Relaxed surfaces of VW3 (Fm-3m)

Miller indices refer to the conventional cell with roughly a = 6.2 Å. A slab's termination, or an adsorbate's site, needn't be the most stable one. Unless it was free, the lattice is the bulk crystal's, which may come from another functional.

A (110) slab (7 V and 21 W atoms), relaxed in r2SCAN:
28
Lattice="4.4153 0 0 0 6.2442 0 0 0 27.986" pbc="T T F"
V 0 0 7.436
W 2.208 1.557 7.431
W 0 3.122 7.435
W 2.208 4.687 7.431
W 2.208 0 9.581
W 0 1.565 9.572
V 2.208 3.122 9.567
W 0 4.679 9.572
V 0 0 11.789
W 2.208 1.562 11.788
W 0 3.122 11.79
W 2.208 4.682 11.788
W 2.208 0 13.993
W 0 1.56 13.993
V 2.208 3.122 13.993
W 0 4.684 13.993
V 0 0 16.197
W 2.208 1.562 16.198
W 0 3.122 16.196
W 2.208 4.682 16.198
W 2.208 0 18.405
W 0 1.565 18.414
V 2.208 3.122 18.419
W 0 4.679 18.414
V 0 0 20.55
W 2.208 1.557 20.555
W 0 3.122 20.551
W 2.208 4.687 20.555

A (111) slab (4 V and 12 W atoms), relaxed in r2SCAN with the first 6 atoms held:
16
Lattice="4.4153 0 0 -2.2077 3.8238 0 0 0 28.2591" pbc="T T F"
W 2.208 1.275 11.876
W 0 0 12.778
V 0 2.549 13.679
W 2.208 1.275 14.58
W 0 0 15.481
W 0 2.549 16.383
W 0 0 7.642
W 0 2.549 8.355
W 2.208 1.275 9.069
V 0 0 10.063
W 0 2.549 10.958
V 2.208 1.275 17.311
W 0 0 18.181
W 0 2.549 19.139
W 2.208 1.275 19.88
V 0 0 20.635

A (331) slab (16 V and 48 W atoms), relaxed in r2SCAN:
64
Lattice="4.4153 0 0 0 19.2459 0 0 0 26.2001" pbc="T T F"
V 0 19.093 7.607
W 2.208 17.617 7.887
W 0 7.949 7.97
W 2.208 6.488 8.19
W 0 16.146 8.19
W 0 5.01 8.501
W 2.208 14.643 8.512
V 2.208 3.528 8.829
V 0 13.159 8.885
W 0 2.039 9.178
W 2.208 11.666 9.209
W 2.208 0.526 9.47
W 0 10.159 9.541
W 2.208 8.631 9.789
W 0 18.224 9.888
V 0 7.084 10.217
V 2.208 16.706 10.232
W 2.208 5.571 10.581
W 0 15.182 10.611
W 0 4.042 10.938
W 2.208 13.669 10.966
W 2.208 2.531 11.289
W 0 12.145 11.313
V 0 1.015 11.668
V 2.208 10.646 11.651
W 0 9.129 12.014
W 2.208 18.746 12.02
W 2.208 7.607 12.366
W 0 17.225 12.402
W 0 6.086 12.741
W 2.208 15.707 12.764
V 2.208 4.551 13.09
V 0 14.188 13.11
W 0 3.033 13.436
W 2.208 12.654 13.459
W 2.208 1.515 13.798
W 0 11.132 13.834
W 2.208 9.61 14.186
W 0 19.239 14.18
V 0 8.094 14.549
V 2.208 17.724 14.532
W 2.208 6.595 14.887
W 0 16.208 14.912
W 0 5.071 15.234
W 2.208 14.698 15.262
W 2.208 3.557 15.589
W 0 13.169 15.619
V 0 2.034 15.968
V 2.208 11.656 15.983
W 2.208 0.515 16.312
W 0 10.109 16.411
W 2.208 8.58 16.659
W 0 18.213 16.73
W 0 7.074 16.991
W 2.208 16.701 17.022
V 2.208 5.58 17.315
V 0 15.212 17.371
W 0 4.096 17.688
W 2.208 13.73 17.7
W 2.208 2.593 18.01
W 0 12.252 18.01
W 2.208 10.791 18.23
W 0 1.123 18.314
V 2.208 18.892 18.593

A (221) slab (10 V and 30 W atoms), relaxed in r2SCAN:
40
Lattice="4.4153 0 0 0 13.246 0 0 0 25.147" pbc="T T F"
W 2.208 4.275 7.635
W 0 2.85 8.023
V 2.208 9.49 8.126
W 2.208 1.415 8.501
W 0 8.05 8.549
W 2.208 6.609 8.977
V 0 13.23 8.988
W 0 5.127 9.383
W 2.208 11.786 9.481
W 0 10.325 9.918
V 2.208 3.658 9.971
W 0 2.205 10.506
W 2.208 8.839 10.482
W 2.208 0.735 11.02
V 0 7.378 10.986
W 2.208 5.897 11.519
W 0 12.522 11.516
W 0 4.423 12.045
V 2.208 11.049 12.026
W 0 9.566 12.539
W 2.208 2.944 12.608
V 0 1.461 13.121
W 2.208 8.087 13.102
W 0 6.614 13.628
W 2.208 13.234 13.631
W 0 11.775 14.127
V 2.208 5.132 14.161
W 2.208 10.305 14.641
W 0 3.671 14.665
W 2.208 2.186 15.229
V 0 8.852 15.176
W 0 0.725 15.666
W 2.208 7.383 15.764
W 0 5.901 16.17
V 2.208 12.526 16.159
W 2.208 4.46 16.598
W 0 11.095 16.646
V 0 3.02 17.021
W 2.208 9.66 17.124
W 0 8.235 17.512

A (211) slab (9 V and 27 W atoms), relaxed in r2SCAN:
36
Lattice="4.4153 0 0 0 10.8153 0 0 0 24.9367" pbc="T T F"
V 0 0.067 7.542
W 0 5.521 7.502
W 0 8.189 7.526
W 0 2.809 7.556
W 2.208 1.799 8.64
W 2.208 4.526 8.614
V 2.208 7.223 8.63
W 2.208 9.89 8.62
W 0 0.878 9.91
V 0 3.581 9.891
W 0 6.293 9.901
W 0 8.997 9.925
W 2.208 2.694 11.184
W 2.208 5.398 11.185
W 2.208 8.103 11.199
V 2.208 10.808 11.202
W 0 1.803 12.468
W 0 4.505 12.46
V 0 7.21 12.468
W 0 9.915 12.477
V 2.208 3.613 13.735
W 2.208 6.317 13.737
W 2.208 0.911 13.752
W 2.208 9.023 13.752
V 0 0.024 15.046
W 0 2.727 15.027
W 0 5.423 15.012
W 0 8.128 15.036
W 2.208 1.806 16.296
W 2.208 4.53 16.317
V 2.208 7.197 16.307
W 2.208 9.894 16.323
W 0 0.796 17.381
V 0 3.538 17.395
W 0 6.232 17.411
W 0 8.899 17.434
